Relaxed surfaces of RuMg2O2Ca2 (I4/mmm)

Miller indices refer to the conventional cell with roughly a = 3.4 Å, c = 18.3 Å. A slab's termination, or an adsorbate's site, needn't be the most stable one. Unless it was free, the lattice is the bulk crystal's, which may come from another functional.

A (001) slab (4 Ca, 4 Mg, 4 O and 2 Ru atoms), relaxed in r2SCAN+rVV10:
14
Lattice="3.3613 0 0 0 3.3613 0 0 0 31.1914" pbc="T T F"
O 0 0 7.533
Ca 1.681 1.681 7.504
Mg 0 0 9.611
Ru 1.681 1.681 10.963
Mg 0 0 12.3
O 0 0 14.426
Ca 1.681 1.681 14.39
Ca 0 0 16.802
O 1.681 1.681 16.765
Mg 1.681 1.681 18.892
Ru 0 0 20.229
Mg 1.681 1.681 21.581
Ca 0 0 23.687
O 1.681 1.681 23.658

A (001) slab with Ca2O2 beyond the crystal's formula (4 Ca, 2 Mg, 4 O and 1 Ru atoms), relaxed in r2SCAN+rVV10:
11
Lattice="3.3613 0 0 0 3.3613 0 0 0 26.6857" pbc="T T F"
Ca 0 0 7.533
O 1.681 1.681 7.575
O 0 0 9.877
Ca 1.681 1.681 9.914
Mg 0 0 12.002
Ru 1.681 1.681 13.343
Mg 0 0 14.684
O 0 0 16.808
Ca 1.681 1.681 16.771
O 1.681 1.681 19.111
Ca 0 0 19.152

A (001) slab with Ca4O2 beyond the crystal's formula (8 Ca, 4 Mg, 6 O and 2 Ru atoms), relaxed in r2SCAN+rVV10:
20
Lattice="3.3613 0 0 0 6.7225 0 0 0 26.6857" pbc="T T F"
Ca 0 3.474 7.508
Ca 0 6.61 7.508
O 1.681 5.042 7.588
O 0 0.006 9.818
O 0 3.355 9.818
Ca 1.681 5.042 9.992
Ca 1.681 1.681 10.053
Mg 0 3.371 12.03
Mg 0 6.713 12.03
Ru 1.681 1.681 13.343
Ru 1.681 5.042 13.343
Mg 0 3.371 14.656
Mg 0 6.713 14.656
Ca 1.681 1.681 16.633
Ca 1.681 5.042 16.694
O 0 0.006 16.868
O 0 3.355 16.868
O 1.681 5.042 19.098
Ca 0 3.474 19.178
Ca 0 6.61 19.178
